Relaxed surfaces of Ti6Ga2C (P-3m1)

Miller indices refer to the conventional cell with roughly a = 5.8 Å, c = 4.7 Å. A slab's termination, or an adsorbate's site, needn't be the most stable one. Unless it was free, the lattice is the bulk crystal's, which may come from another functional.

A (0001) slab (2 C, 4 Ga and 12 Ti atoms, net moment 4.6 μB), relaxed in RPBE:
18
Lattice="5.836 0 0 -2.918 5.0541 0 0 0 21.913" pbc="T T F"
Ga 0 3.369 7.304
Ti 1.48 0.855 7.375
Ti 4.356 0.855 7.375
Ti 2.918 3.345 7.375
C 0 0 8.542
Ga 2.918 1.685 9.738
Ti 0 1.706 9.783
Ti -1.44 4.201 9.783
Ti 1.44 4.201 9.783
Ti 1.478 0.853 12.13
Ti 4.358 0.853 12.13
Ti 2.918 3.348 12.13
Ga 0 3.369 12.175
C 0 0 13.371
Ti 0 1.709 14.538
Ti -1.438 4.199 14.538
Ti 1.438 4.199 14.538
Ga 2.918 1.685 14.609

A (0001) slab with CO added as an adsorbate (3 C, 4 Ga, 1 O and 12 Ti atoms, net moment 2.2 μB), relaxed in RPBE with the first 9 atoms held:
20
Lattice="5.836 0 0 -2.918 5.0541 0 0 0 21.913" pbc="T T F"
Ti 1.48 0.855 6.125
Ti 4.356 0.855 6.125
Ti 2.918 3.345 6.125
Ga 0 3.369 6.054
C 0 0 7.292
Ti 0 1.706 8.533
Ga 2.918 1.685 8.488
Ti -1.44 4.201 8.533
Ti 1.44 4.201 8.533
Ti 2.918 3.37 10.844
Ti 1.46 0.857 10.895
Ti 4.375 0.857 10.895
Ga 0 3.376 10.921
C 2.918 5.013 12.128
Ga 2.918 1.753 13.113
Ti 0 1.697 13.407
Ti -1.439 4.198 13.395
Ti 1.439 4.198 13.396
C 0 3.169 14.649
O -0.001 4.439 14.986

A (0001) slab with CO added as an adsorbate (3 C, 4 Ga, 1 O and 12 Ti atoms, net moment 2 μB), relaxed in RPBE with the first 9 atoms held:
20
Lattice="5.836 0 0 -2.918 5.0541 0 0 0 21.913" pbc="T T F"
Ti 1.48 0.855 6.125
Ti 4.356 0.855 6.125
Ti 2.918 3.345 6.125
Ga 0 3.369 6.054
C 0 0 7.292
Ti 0 1.706 8.533
Ga 2.918 1.685 8.488
Ti -1.44 4.201 8.533
Ti 1.44 4.201 8.533
Ti 1.495 0.863 10.915
Ti 4.399 0.855 10.866
Ga -0.009 3.364 10.929
Ti 2.94 3.381 10.866
C 0.008 0.004 12.088
Ga 2.958 1.706 13.054
Ti 1.407 4.179 13.367
Ti -0.075 1.572 13.511
Ti -1.591 4.2 13.506
C 2.563 4.842 14.76
O 0.774 0.44 15.048
